Relaxed structures: F-43m GaAs(110) on Imma SiB3(110)

4 cells of GaAs(110) on 2 of SiB3(110), with [1-10] along [1-11]; the film is strained by +4.6% and −1.1% in the plane and −0.7% along its normal. The learned potential PET-MAD placed the film on the substrate, for up to three pairs of terminations. DFT then relaxed up to 6 Å on each side of the interface, with the rest of the substrate held and the rest of the film rigid, and the same atoms of each slab alone.

The interface (48 As, 168 B, 48 Ga and 56 Si atoms), relaxed in r2SCAN+rVV10:
320
Lattice="3.0998 7.5344 0 -9.2995 7.5344 0 0 0 60.48" pbc="T T F"
B -6.198 9.463 6.665
B 0.001 9.463 6.665
B -6.984 8.062 6.899
B -5.364 8.089 6.893
B -0.784 8.062 6.899
B 0.835 8.089 6.893
Si 0.012 3.077 7.231
Si -3.088 10.611 7.231
B -1.625 2.044 7.497
B -7.658 9.529 7.529
B -1.458 9.529 7.529
B -4.725 9.579 7.497
B -3.079 2.974 8.038
B -6.159 7.028 8.015
B 0.041 7.028 8.015
B -6.179 10.509 8.038
Si -3.481 4.936 8.11
Si -6.581 12.47 8.11
Si -5.786 5.079 8.2
Si 0.414 5.079 8.2
B -7.592 7.958 8.511
B -4.708 8.004 8.479
B -1.392 7.958 8.511
B 1.492 8.004 8.479
Si -3.047 7.031 8.953
Si -6.146 14.565 8.953
B -2.102 2.023 9.231
B -5.202 9.558 9.231
B -7.148 9.528 9.259
B -0.948 9.528 9.259
B -6.15 8.051 9.542
B 0.049 8.051 9.542
B 0.035 4.181 10.01
B -3.065 11.715 10.01
B -0.953 2.708 10.317
B 0.981 2.669 10.342
B -4.053 10.243 10.317
B -2.119 10.204 10.342
Si -3.092 5.145 10.528
Si -6.192 12.679 10.528
B -1.384 4.279 11.029
B -4.484 11.814 11.029
B -4.777 4.216 11.086
B 1.422 4.216 11.086
Si -5.791 7.19 11.38
Si 0.409 7.19 11.38
B -6.178 5.193 11.533
B 0.021 5.193 11.533
B -0.013 1.797 11.552
B -3.113 9.331 11.552
Si -3.476 7.328 11.66
Si 2.724 7.328 11.66
B -1.419 2.771 12.023
B -4.519 10.306 12.023
B -7.912 10.252 12.059
B -1.712 10.252 12.059
Si -6.215 9.415 12.616
Si -0.016 9.415 12.616
B -0.963 4.322 12.748
B -4.062 11.857 12.748
B -5.237 4.289 12.77
B 0.963 4.289 12.77
B -0.016 2.831 13.096
B -3.116 10.366 13.096
B -3.116 6.473 13.463
B -6.215 14.008 13.463
B -4.062 4.982 13.811
B -2.137 5.015 13.789
B -7.162 12.517 13.811
B -5.237 12.55 13.789
Si -6.215 7.424 13.942
Si -0.016 7.424 13.942
B -4.519 6.533 14.536
B 1.681 6.533 14.536
B -7.912 6.587 14.5
B -1.712 6.587 14.5
Si -0.394 1.958 14.891
Si -3.494 9.492 14.891
B -3.084 4.119 15.03
B -3.116 7.5 15.005
B 3.084 7.5 15.005
B -6.184 11.654 15.03
Si -5.806 9.661 15.144
Si 0.394 9.661 15.144
B -4.488 5.032 15.535
B 1.712 5.032 15.535
B -1.681 5.086 15.499
B -4.781 12.621 15.499
Si 0.016 4.195 16.092
Si -3.084 11.73 16.092
B -4.062 6.604 16.246
B -2.137 6.637 16.224
B 2.137 6.604 16.246
B -5.237 14.171 16.224
B -3.084 5.146 16.572
B -6.184 12.68 16.572
B -6.184 8.788 16.939
B 0.016 8.788 16.939
B -7.162 7.33 17.265
B -5.237 7.297 17.287
B -0.963 7.33 17.265
B 0.963 7.297 17.287
Si 0.016 2.204 17.418
Si -3.084 9.739 17.418
B -4.781 8.848 18.012
B 1.419 8.848 18.012
B -7.587 8.902 17.976
B -1.388 8.902 17.976
Si -2.706 4.273 18.367
Si -5.806 11.807 18.367
B -6.215 6.434 18.506
B -0.016 6.434 18.506
B -6.184 9.815 18.48
B 0.016 9.815 18.48
Si -0.394 4.442 18.62
Si -3.494 11.976 18.62
B -4.812 7.347 19.011
B 1.388 7.347 19.011
B -7.619 7.401 18.975
B -1.419 7.401 18.975
Si -3.116 6.51 19.568
Si -6.215 14.044 19.568
B -5.237 8.919 19.722
B 0.963 8.919 19.722
B -7.162 8.952 19.7
B -0.963 8.952 19.7
B -6.215 7.461 20.048
B -0.016 7.461 20.048
B -0.016 3.568 20.415
B -3.116 11.103 20.415
B -8.337 9.645 20.741
B -2.137 9.645 20.741
B -0.963 2.077 20.763
B -4.062 9.612 20.763
Si -3.116 4.519 20.894
Si -6.215 12.053 20.894
B -1.419 3.628 21.488
B 1.388 3.682 21.452
B -4.519 11.163 21.488
B -1.712 11.217 21.452
Si -6.594 6.588 21.843
Si -0.394 6.588 21.843
B 0.016 1.214 21.982
B -0.016 4.595 21.956
B -3.084 8.749 21.982
B -3.116 12.13 21.956
Si -2.706 6.756 22.096
Si -5.806 14.291 22.096
B -1.388 2.127 22.487
B -7.881 9.716 22.451
B -4.488 9.662 22.487
B -1.681 9.716 22.451
Si -6.184 8.825 23.044
Si 0.016 8.825 23.044
B -0.963 3.699 23.198
B 0.963 3.732 23.176
B -4.062 11.233 23.198
B -2.137 11.267 23.176
B 0.016 2.241 23.524
B -3.084 9.776 23.524
B -3.084 5.883 23.891
B -6.184 13.418 23.891
B -4.062 4.425 24.217
B -2.137 4.392 24.239
B -5.237 11.927 24.239
B -7.162 11.96 24.217
Si -6.184 6.834 24.37
Si 0.016 6.834 24.37
B -4.488 5.997 24.928
B 1.712 5.997 24.928
B -1.685 5.935 24.973
B -4.775 13.474 24.952
Si 0.413 1.342 25.32
Si -2.72 8.905 25.327
B -3.084 6.908 25.44
B -6.212 11.073 25.444
B -6.173 14.437 25.417
B -3.127 3.521 25.472
Si -6.572 9.083 25.555
Si -0.407 9.064 25.604
B -4.524 4.498 25.944
B 1.686 4.502 25.914
B -4.806 11.978 25.947
B -1.73 4.428 25.978
Si -0.019 3.572 26.436
Si -3.117 11.142 26.537
B 2.151 6.05 26.629
B -4.05 6.049 26.673
B -2.15 5.995 26.682
B -5.215 13.549 26.663
B -6.213 12.08 26.967
B -3.138 4.538 27.057
B -6.192 8.221 27.342
B -0.029 8.172 27.409
B -7.137 6.74 27.712
B -0.958 6.653 27.705
B 0.974 6.719 27.662
B -5.189 6.785 27.719
Si -0.029 1.645 27.875
Si -3.084 9.182 27.917
B -7.614 8.303 28.402
B 1.391 8.28 28.447
B -4.804 8.375 28.408
B -1.423 8.176 28.509
B -6.215 9.307 28.812
Si -6.381 11.299 28.776
Si -3.619 3.566 28.875
B 0.052 5.732 28.872
B -6.145 5.925 28.966
B -0.033 9.157 29.005
Si 0.638 3.777 29.06
Si -2.843 11.365 29.151
B 1.481 6.732 29.334
B -1.357 6.614 29.404
B -7.603 6.839 29.422
B -4.744 6.954 29.451
Si -6.121 13.349 29.92
B -7.114 8.444 30.093
B -5.356 8.509 30.104
B -0.836 8.118 30.201
B 0.915 8.206 30.161
Si -3.046 6.388 30.395
B 0.082 6.637 30.373
B -6.194 6.952 30.435
Ga -4.012 9.873 31.044
As -8.21 9.747 31.339
As -3.682 4.388 31.495
As -2.241 8.3 31.702
Ga -0.984 1.032 31.779
Ga -5.577 5.891 32.032
Ga 0.532 5.608 32.073
As -6.46 13.733 32.202
As -4.514 10.792 33.531
Ga -6.717 9.581 33.568
Ga -2.747 3.874 33.765
Ga -1.204 7.707 33.847
As 0.903 9.044 33.854
As -0.733 5.259 34.017
As -6.159 7.122 33.996
Ga -5.045 13.141 34.003
As -4.206 4.276 35.731
As -8.004 9.916 35.711
Ga -3.242 10.429 35.69
Ga -0.822 1.04 35.802
As -2.619 8.075 35.806
Ga 0.745 4.751 35.871
Ga -4.674 6.673 35.86
As -6.511 13.695 35.861
Ga -2.79 3.835 37.78
As -0.683 5.221 37.78
As -6.108 7.104 37.78
Ga -1.24 7.602 37.78
As 0.867 8.988 37.78
Ga -6.665 9.486 37.78
As -4.558 10.871 37.78
Ga -5.115 13.253 37.78
Ga -0.852 1.009 39.764
As -4.17 4.279 39.764
Ga 0.698 4.777 39.764
Ga -4.727 6.66 39.764
As -2.62 8.046 39.764
As -8.045 9.93 39.764
Ga -3.177 10.428 39.764
As -6.495 13.697 39.764
Ga -2.79 3.835 41.747
As -0.683 5.221 41.747
As -6.108 7.104 41.747
Ga -1.24 7.602 41.747
As 0.867 8.988 41.747
Ga -6.665 9.486 41.747
As -4.558 10.871 41.747
Ga -5.115 13.253 41.747
Ga -0.852 1.009 43.731
As -4.17 4.279 43.731
Ga 0.698 4.777 43.731
Ga -4.727 6.66 43.731
As -2.62 8.046 43.731
As -8.045 9.93 43.731
Ga -3.177 10.428 43.731
As -6.495 13.697 43.731
Ga -2.79 3.835 45.714
As -0.683 5.221 45.715
As -6.108 7.104 45.715
Ga -1.24 7.602 45.714
As 0.867 8.988 45.715
Ga -6.665 9.486 45.714
As -4.558 10.871 45.715
Ga -5.115 13.253 45.714
Ga -0.852 1.009 47.698
As -4.17 4.279 47.698
Ga 0.698 4.777 47.698
Ga -4.727 6.66 47.698
As -2.62 8.046 47.698
As -8.045 9.93 47.698
Ga -3.177 10.428 47.698
As -6.495 13.697 47.698
Ga -2.776 3.829 49.666
As -0.662 5.21 49.694
As -6.087 7.094 49.694
Ga -1.226 7.597 49.666
As 0.888 8.977 49.694
Ga -6.651 9.48 49.666
As -4.537 10.861 49.694
Ga -5.101 13.248 49.666
Ga -0.865 1.001 51.741
As -4.183 4.273 51.654
Ga 0.685 4.768 51.741
Ga -4.74 6.652 51.741
As -2.633 8.04 51.654
As -8.057 9.923 51.654
Ga -3.19 10.419 51.741
As -6.508 13.691 51.654
Ga -2.402 3.695 53.201
Ga -0.852 7.462 53.201
Ga -6.277 9.345 53.201
Ga -4.727 13.113 53.201
As -0.528 5.142 53.866
As -5.952 7.025 53.866
As 1.022 8.909 53.866
As -4.402 10.792 53.866

The strained slab of F-43m GaAs(110) alone (48 As and 48 Ga atoms), relaxed in r2SCAN+rVV10:
96
Lattice="3.0998 7.5344 0 -9.2995 7.5344 0 0 0 35.84" pbc="T T F"
As -4.021 4.03 6.795
As -2.471 7.797 6.795
As -7.896 9.681 6.795
As -6.346 13.448 6.795
Ga -0.463 0.693 7.462
Ga 1.087 4.46 7.462
Ga -4.338 6.343 7.461
Ga -2.788 10.111 7.461
Ga -2.8 3.666 8.915
Ga -1.249 7.434 8.915
Ga -6.674 9.317 8.915
Ga -5.124 13.084 8.915
As -0.694 5.047 9
As -6.118 6.931 9
As 0.857 8.814 9
As -4.568 10.698 9
Ga -0.832 0.84 10.991
As -4.145 4.102 10.959
Ga 0.718 4.607 10.991
Ga -4.707 6.491 10.991
As -2.595 7.869 10.959
As -8.019 9.753 10.959
Ga -3.157 10.258 10.991
As -6.47 13.52 10.959
Ga -2.781 3.667 12.96
As -0.675 5.053 12.96
As -6.099 6.936 12.96
Ga -1.231 7.434 12.96
As 0.875 8.82 12.96
Ga -6.656 9.318 12.96
As -4.55 10.704 12.96
Ga -5.106 13.085 12.96
Ga -0.844 0.842 14.943
As -4.162 4.111 14.943
Ga 0.706 4.609 14.943
Ga -4.719 6.493 14.943
As -2.612 7.878 14.943
As -8.037 9.762 14.943
Ga -3.169 10.26 14.943
As -6.487 13.529 14.943
Ga -2.781 3.667 16.927
As -0.675 5.053 16.927
As -6.099 6.936 16.927
Ga -1.231 7.434 16.927
As 0.875 8.82 16.927
Ga -6.656 9.318 16.927
As -4.55 10.704 16.927
Ga -5.106 13.085 16.927
Ga -0.844 0.842 18.91
As -4.162 4.111 18.91
Ga 0.706 4.609 18.91
Ga -4.719 6.493 18.91
As -2.612 7.878 18.91
As -8.037 9.762 18.91
Ga -3.169 10.26 18.91
As -6.487 13.529 18.91
Ga -2.781 3.667 20.894
As -0.675 5.053 20.894
As -6.099 6.936 20.894
Ga -1.231 7.434 20.894
As 0.875 8.82 20.894
Ga -6.656 9.318 20.894
As -4.55 10.704 20.894
Ga -5.106 13.085 20.894
Ga -0.844 0.842 22.877
As -4.162 4.111 22.878
Ga 0.706 4.609 22.877
Ga -4.719 6.493 22.877
As -2.612 7.878 22.878
As -8.037 9.762 22.878
Ga -3.169 10.26 22.877
As -6.487 13.529 22.878
Ga -2.768 3.662 24.846
Ga -1.218 7.429 24.846
Ga -6.642 9.313 24.846
Ga -5.093 13.08 24.846
As -0.654 5.043 24.873
As -6.078 6.926 24.873
As 0.896 8.81 24.873
As -4.528 10.693 24.873
As -4.174 4.105 26.833
As -2.624 7.872 26.833
As -8.049 9.756 26.833
As -6.499 13.523 26.833
Ga -0.856 0.833 26.92
Ga 0.694 4.6 26.92
Ga -4.731 6.484 26.92
Ga -3.181 10.251 26.92
Ga -2.394 3.527 28.38
Ga -0.844 7.294 28.38
Ga -6.269 9.178 28.38
Ga -4.719 12.945 28.38
As -0.519 4.974 29.046
As -5.944 6.857 29.046
As 1.031 8.741 29.046
As -4.394 10.625 29.046
